Relaxed structures: Fm-3m TiN(100) on Im-3m Nb(100)

5 cells of TiN(100) on 4 of Nb(100), with [031] along [001]; the film is strained by −1.6% and −1.6% in the plane and +0.8% along its normal. The learned potential PET-MAD placed the film on the substrate, for up to three pairs of terminations. DFT then relaxed up to 6 Å on each side of the interface, with the rest of the substrate held and the rest of the film rigid, and the same atoms of each slab alone.

The interface (30 N, 28 Nb and 30 Ti atoms), relaxed in r2SCAN+rVV10:
88
Lattice="6.5885 0 0 0 6.5885 0 0 0 35.84" pbc="T T F"
Nb 3.291 3.288 6.595
Nb 6.585 3.288 6.595
Nb 3.291 6.582 6.595
Nb 6.585 6.582 6.595
Nb 1.646 1.645 8.061
Nb 4.94 1.645 8.061
Nb 1.646 4.939 8.061
Nb 4.94 4.939 8.061
Nb 0.001 0.001 9.721
Nb 3.295 0.001 9.721
Nb 0.001 3.295 9.721
Nb 3.295 3.295 9.721
Nb 1.647 1.647 11.385
Nb 4.941 1.647 11.385
Nb 1.647 4.941 11.385
Nb 4.941 4.941 11.385
Nb 3.331 0.034 12.998
Nb 3.263 3.329 12.998
Nb 6.557 3.261 12.998
Nb 0.036 6.555 12.998
Nb 4.947 1.649 14.576
Nb 1.652 4.942 14.576
Nb 4.947 4.943 14.667
Nb 1.653 1.649 14.805
Nb 3.63 0.353 16.374
Nb 6.27 2.948 16.374
Nb 2.953 3.625 16.374
Nb 0.358 6.265 16.374
N 3.627 0.956 18.527
Ti 1.658 1.652 18.466
N 6.277 2.348 18.526
N 2.354 3.621 18.527
N 0.962 6.271 18.526
Ti 5.571 0.342 18.629
Ti 4.333 2.963 18.629
Ti 0.347 4.327 18.629
Ti 2.968 5.565 18.629
N 4.952 4.946 18.676
N 1.658 1.652 20.643
N 5.609 0.34 20.703
Ti 3.619 0.986 20.665
Ti 6.284 2.318 20.664
N 4.295 2.964 20.703
Ti 2.324 3.614 20.665
N 0.346 4.289 20.703
Ti 4.953 4.946 20.722
N 2.97 5.603 20.703
Ti 0.992 6.278 20.665
Ti 5.614 0.337 22.823
N 3.635 0.994 22.817
Ti 1.659 1.652 22.825
N 6.271 2.31 22.817
Ti 4.291 2.966 22.823
N 2.317 3.628 22.817
Ti 0.344 4.285 22.823
Ti 2.973 5.608 22.823
N 1.001 6.265 22.817
N 4.953 4.946 22.852
N 5.613 0.335 24.934
N 1.66 1.652 24.934
N 4.295 2.97 24.934
N 0.342 4.288 24.934
N 2.978 5.606 24.934
Ti 3.635 0.994 24.968
Ti 6.271 2.312 24.968
Ti 2.317 3.63 24.968
Ti 4.953 4.947 24.968
Ti 1 6.265 24.968
Ti 5.609 0.333 27.054
N 3.634 0.992 27.076
Ti 1.656 1.651 27.054
N 6.27 2.31 27.076
Ti 4.291 2.968 27.054
N 2.317 3.627 27.076
Ti 0.338 4.286 27.054
N 4.952 4.945 27.076
Ti 2.974 5.604 27.054
N 0.999 6.263 27.076
Ti 3.635 0.991 29.072
Ti 6.27 2.309 29.072
Ti 2.317 3.627 29.072
Ti 4.952 4.944 29.072
Ti 0.999 6.262 29.072
N 5.612 0.335 29.273
N 1.659 1.652 29.273
N 4.295 2.97 29.273
N 0.342 4.288 29.273
N 2.977 5.605 29.273

The strained slab of Fm-3m TiN(100) alone (30 N and 30 Ti atoms), relaxed in r2SCAN+rVV10:
60
Lattice="6.5885 0 0 0 6.5885 0 0 0 24" pbc="T T F"
N 3.639 0.995 6.63
N 6.275 2.313 6.63
N 2.322 3.631 6.63
N 4.957 4.949 6.63
N 1.004 6.266 6.63
Ti 5.616 0.337 6.819
Ti 1.663 1.654 6.819
Ti 4.298 2.972 6.819
Ti 0.345 4.29 6.819
Ti 2.98 5.607 6.819
N 5.616 0.337 8.8
Ti 3.64 0.996 8.842
N 1.663 1.655 8.8
Ti 6.275 2.313 8.842
N 4.298 2.972 8.799
Ti 2.322 3.631 8.842
N 0.345 4.29 8.8
Ti 4.957 4.949 8.842
N 2.981 5.608 8.8
Ti 1.004 6.267 8.842
Ti 5.616 0.337 10.893
Ti 1.663 1.655 10.893
Ti 4.298 2.973 10.893
Ti 0.345 4.29 10.893
Ti 2.981 5.608 10.893
N 3.64 0.996 10.967
N 6.275 2.314 10.967
N 2.322 3.631 10.967
N 4.957 4.949 10.967
N 1.004 6.267 10.967
N 5.617 0.337 13.049
N 1.664 1.655 13.049
N 4.299 2.973 13.049
N 0.346 4.29 13.049
N 2.982 5.608 13.049
Ti 3.639 0.997 13.083
Ti 6.275 2.315 13.083
Ti 2.321 3.632 13.083
Ti 4.957 4.95 13.083
Ti 1.004 6.268 13.083
Ti 5.613 0.336 15.169
N 3.638 0.995 15.191
Ti 1.66 1.653 15.169
N 6.274 2.312 15.191
Ti 4.295 2.971 15.169
N 2.321 3.63 15.191
Ti 0.342 4.289 15.169
N 4.956 4.948 15.191
Ti 2.978 5.606 15.169
N 1.003 6.266 15.191
Ti 3.639 0.994 17.188
Ti 6.274 2.312 17.188
Ti 2.321 3.629 17.188
Ti 4.956 4.947 17.188
Ti 1.003 6.265 17.188
N 5.616 0.337 17.388
N 1.663 1.655 17.388
N 4.299 2.973 17.388
N 0.345 4.29 17.388
N 2.981 5.608 17.388
